Relaxed structures: Fm-3m KH(100) on Pmc21 AlInN2(100) [wurtzite (11-20)]

2 cells of KH(100) on 1 of AlInN2(100), with [010] along [001]; the film is strained by +2.5% and −4.5% in the plane and +0.5% along its normal. The learned potential PET-MAD placed the film on the substrate, for up to three pairs of terminations. DFT then relaxed up to 6 Å on each side of the interface, with the rest of the substrate held and the rest of the film rigid, and the same atoms of each slab alone.

The strained slab of Fm-3m KH(100) alone (14 H and 14 K atoms), relaxed in r2SCAN+rVV10:
28
Lattice="5.3682 0 0 0 5.7621 0 0 0 30.24" pbc="T T F"
H 2.467 1.42 6.714
K 5.154 1.442 6.659
K 2.468 4.316 6.67
H 5.149 4.308 6.705
K 2.473 1.438 9.497
H 5.153 1.444 9.49
H 2.462 4.323 9.491
K 5.155 4.336 9.5
H 2.476 1.441 12.296
K 5.16 1.441 12.296
K 2.476 4.322 12.296
H 5.16 4.322 12.296
K 2.476 1.441 15.121
H 5.16 1.441 15.121
H 2.476 4.322 15.121
K 5.16 4.322 15.121
H 2.476 1.441 17.946
K 5.16 1.441 17.946
K 2.476 4.322 17.946
H 5.16 4.322 17.946
K 2.48 1.448 20.752
H 5.161 1.445 20.758
H 2.477 4.326 20.758
K 5.164 4.329 20.752
H 2.466 1.436 23.535
H 5.15 4.317 23.535
K 5.156 1.442 23.582
K 2.472 4.323 23.582

The interface (12 Al, 14 H, 12 In, 14 K and 24 N atoms), relaxed in r2SCAN+rVV10:
76
Lattice="5.3682 0 0 0 5.7621 0 0 0 50.4" pbc="T T F"
In 2.756 0.914 6.708
N 4.811 1.071 6.666
N 2.125 4.695 6.669
In 0.07 4.851 6.706
Al 5.357 1.951 8.227
N 1.869 2.113 8.212
N 4.555 3.653 8.211
Al 2.674 3.813 8.228
In 2.675 1.01 9.891
N 4.859 1.095 9.894
N 2.175 4.669 9.896
In 5.359 4.753 9.892
Al 0.011 1.957 11.527
N 1.888 2.109 11.527
N 4.572 3.653 11.527
Al 2.695 3.805 11.527
In 2.688 1.014 13.171
N 4.87 1.093 13.171
In 0.004 4.748 13.171
N 2.185 4.669 13.171
Al 0.011 1.957 14.815
N 1.888 2.109 14.815
N 4.572 3.653 14.815
Al 2.695 3.805 14.815
In 2.688 1.014 16.459
N 4.87 1.093 16.459
In 0.004 4.748 16.459
N 2.185 4.669 16.459
Al 0.011 1.957 18.103
N 1.888 2.109 18.103
N 4.572 3.653 18.103
Al 2.695 3.805 18.103
In 2.688 1.014 19.747
N 4.87 1.093 19.747
In 0.004 4.748 19.747
N 2.185 4.669 19.747
Al 0.014 1.957 21.378
N 1.894 2.104 21.397
N 4.579 3.658 21.397
Al 2.699 3.804 21.377
N 4.854 1.066 23.014
N 2.17 4.695 23.014
In 2.678 1.02 23.077
In 5.362 4.741 23.077
Al 0.046 2.042 24.526
Al 2.73 3.72 24.526
N 1.846 2.14 24.664
N 4.53 3.622 24.664
H 5.105 1.32 26.277
H 2.421 4.442 26.279
K 2.587 1.268 26.826
K 5.271 4.495 26.826
K 5.127 1.462 29.586
K 2.443 4.313 29.582
H 2.434 1.445 29.655
H 5.119 4.331 29.656
K 2.437 1.451 32.427
H 5.121 1.451 32.427
H 2.437 4.332 32.427
K 5.121 4.332 32.427
H 2.437 1.451 35.252
K 5.121 1.451 35.252
K 2.437 4.332 35.252
H 5.121 4.332 35.252
K 2.437 1.451 38.076
H 5.121 1.451 38.076
H 2.437 4.332 38.076
K 5.121 4.332 38.076
H 2.438 1.455 40.888
K 5.125 1.457 40.882
K 2.441 4.338 40.882
H 5.122 4.336 40.888
H 5.111 1.446 43.665
K 2.433 1.452 43.712
H 2.427 4.327 43.665
K 5.117 4.333 43.712
